Relaxed surfaces of YPd5Ag4 (Cmmm)

Miller indices refer to the conventional cell with roughly a = 4.1 Å, b = 20.3 Å, c = 4.1 Å. A slab's termination, or an adsorbate's site, needn't be the most stable one. Unless it was free, the lattice is the bulk crystal's, which may come from another functional.

A (010) slab (4 Ag, 5 Pd and 1 Y atoms), relaxed in RPBE:
10
Lattice="4.172 0 0 0 4.1962 0 0 0 23.4114" pbc="T T F"
Ag 0 0 7.649
Ag 2.086 2.098 7.69
Pd 2.086 0 9.643
Pd 0 2.098 9.645
Y 0 0 11.706
Pd 2.086 2.098 11.706
Pd 2.086 0 13.768
Pd 0 2.098 13.766
Ag 2.086 2.098 15.721
Ag 0 0 15.762

A (010) slab with O added as an adsorbate (16 Ag, 1 O, 20 Pd and 4 Y atoms), relaxed in RPBE with the first 24 atoms held:
41
Lattice="0 8.3924 0 -8.344 -4.1962 0 0 0 23.4114" pbc="T T F"
Ag -6.258 -2.098 6.44
Ag -4.172 0 6.399
Ag 0 0 6.399
Ag -6.258 2.098 6.44
Ag -2.086 2.098 6.44
Ag -4.172 4.196 6.399
Ag 0 4.196 6.399
Ag -2.086 6.294 6.44
Pd -4.172 -2.098 8.395
Pd -6.258 0 8.393
Pd -2.086 0 8.393
Pd -4.172 2.098 8.395
Pd 0 2.098 8.395
Pd -6.258 4.196 8.393
Pd -2.086 4.196 8.393
Pd 0 6.294 8.395
Pd -6.258 -2.098 10.456
Y -4.172 0 10.456
Y 0 0 10.456
Pd -6.258 2.098 10.456
Pd -2.086 2.098 10.456
Y -4.172 4.196 10.456
Y 0 4.196 10.456
Pd -2.086 6.294 10.456
Pd 0 6.294 12.434
Pd -6.243 0.007 12.5
Pd -2.101 -0.007 12.5
Pd -6.243 4.19 12.5
Pd -2.101 4.203 12.5
Pd -4.202 2.098 12.552
Pd 0 2.098 12.552
Pd -4.142 6.294 12.552
Ag -6.236 -2.098 14.467
Ag -4.172 0 14.51
Ag 0 0.033 14.522
Ag -6.251 2.098 14.503
Ag -2.108 2.098 14.467
Ag -4.172 4.196 14.51
Ag 0 4.163 14.522
Ag -2.093 6.294 14.503
O 0 6.294 15.405
